Relaxed crystal structures

CaNiPt3O8 (R-3m), relaxed in r2SCAN+U:
{"group": "R-3m", "cell": {"a": 6.175, "c": 16.236}, "sites": [["Ca", "3a", 0, 0, 0], ["Ni", "3b", 0, 0, 0.5], ["Pt", "9d", 0.5, 0, 0.5], ["O", "6c", 0, 0, 0.2259], ["O", "18h", 0.1607, 0.8393, 0.1036]]}

KNi4O8 (P2/m), relaxed in r2SCAN+U:
{"group": "P2/m", "cell": {"a": 7.257, "b": 5.589, "c": 9.228, "beta": 109.17}, "sites": [["K", "1a", 0, 0, 0], ["K", "1h", 0.5, 0.5, 0.5], ["Ni", "1c", 0, 0, 0.5], ["Ni", "1d", 0.5, 0, 0], ["Ni", "1e", 0.5, 0.5, 0], ["Ni", "1f", 0, 0.5, 0.5], ["Ni", "4o", 0.2458, 0.2482, 0.7545], ["O", "2m", 0.0709, 0, 0.7296], ["O", "2m", 0.4269, 0, 0.7866], ["O", "2n", 0.0636, 0.5, 0.7153], ["O", "2n", 0.4262, 0.5, 0.7869], ["O", "4o", 0.1829, 0.2532, 0.5409], ["O", "4o", 0.3122, 0.2382, 0.9658]]}

BaNiRh3O8 (R-3m), relaxed in r2SCAN+U:
{"group": "R-3m", "cell": {"a": 6.057, "c": 18.688}, "sites": [["Ba", "3a", 0, 0, 0], ["Ni", "3b", 0, 0, 0.5], ["Rh", "9d", 0.5, 0, 0.5], ["O", "6c", 0, 0, 0.2194], ["O", "18h", 0.1624, 0.8376, 0.1131]]}

KNiMn3O8 (R-3m), relaxed in r2SCAN+U:
{"group": "R-3m", "cell": {"a": 5.706, "c": 19.643}, "sites": [["K", "3a", 0, 0, 0], ["Ni", "3b", 0, 0, 0.5], ["Mn", "9d", 0.5, 0, 0.5], ["O", "6c", 0, 0, 0.2167], ["O", "18h", 0.1622, 0.8378, 0.1169]]}

KCo3TeO8 (R-3m), no spin, relaxed in r2SCAN+U:
{"group": "R-3m", "cell": {"a": 5.743, "c": 19.42}, "sites": [["K", "3a", 0, 0, 0], ["Co", "9d", 0.5, 0, 0.5], ["Te", "3b", 0, 0, 0.5], ["O", "6c", 0, 0, 0.2147], ["O", "18h", 0.1659, 0.8341, 0.1152]]}

KNiPt3O8 (R-3m), relaxed in r2SCAN+U:
{"group": "R-3m", "cell": {"a": 6.148, "c": 19.138}, "sites": [["K", "3a", 0, 0, 0], ["Ni", "3b", 0, 0, 0.5], ["Pt", "9d", 0.5, 0, 0.5], ["O", "6c", 0, 0, 0.2177], ["O", "18h", 0.1643, 0.8357, 0.1159]]}

BaNiCo3O8 (R-3m), relaxed in r2SCAN+U:
{"group": "R-3m", "cell": {"a": 5.677, "c": 18.968}, "sites": [["Ba", "3a", 0, 0, 0], ["Ni", "3b", 0, 0, 0.5], ["Co", "9d", 0.5, 0, 0.5], ["O", "6c", 0, 0, 0.2194], ["O", "18h", 0.1564, 0.8436, 0.1159]]}
